Relaxed surfaces of UCo2Ge2 (I4/mmm)

Miller indices refer to the conventional cell with roughly a = 4.0 Å, c = 9.8 Å. A slab's termination, or an adsorbate's site, needn't be the most stable one. Unless it was free, the lattice is the bulk crystal's, which may come from another functional.

A (001) slab (4 Co, 4 Ge and 2 U atoms, net moment 1.7 μB), relaxed in RPBE with the first 6 atoms held:
10
Lattice="4.1253 0 0 0 4.1253 0 0 0 23.8006" pbc="T T F"
U 2.063 2.063 6.903
Ge 0 0 7.506
Co 2.063 0 8.867
Co 0 2.063 8.867
Ge 2.063 2.063 10.026
U 0 0 11.275
Ge 2.063 2.063 12.553
Co 2.063 0 13.647
Co 0 2.063 13.647
Ge 0 0 14.778

A (001) slab (4 Co, 4 Ge and 2 U atoms, net moment 1.7 μB), relaxed in RPBE with the first 6 atoms held:
10
Lattice="4.1253 0 0 0 4.1253 0 0 0 23.8006" pbc="T T F"
Ge 0 0 6.542
Co 2.063 0 7.675
Co 0 2.063 7.675
Ge 2.063 2.063 8.777
U 0 0 10.026
Ge 2.063 2.063 11.275
Co 2.063 0 12.513
Co 0 2.063 12.513
Ge 0 0 13.856
U 2.063 2.063 14.435

A (001) slab with H added as an adsorbate (8 Co, 8 Ge, 1 H and 4 U atoms, net moment 2.9 μB), relaxed in RPBE with the first 12 atoms held:
21
Lattice="4.1253 4.1253 0 -4.1253 4.1253 0 0 0 23.8006" pbc="T T F"
Ge 0 0 6.542
Ge 0 4.125 6.542
Co 0 2.063 7.675
Co -2.063 4.125 7.675
Co 2.063 4.125 7.675
Co 0 6.188 7.675
Ge -2.063 2.063 8.777
Ge 2.063 2.063 8.777
U 0 0 10.026
U 0 4.125 10.026
Ge -2.063 2.063 11.275
Ge 2.063 2.063 11.275
Co 0 6.188 12.434
Co 0 2.063 12.523
Co -2.063 4.125 12.505
Co 2.063 4.125 12.505
Ge 0 4.244 13.811
Ge 0 8.131 13.811
U -1.876 2.063 14.488
U 1.876 2.063 14.488
H 0 2.063 15.758
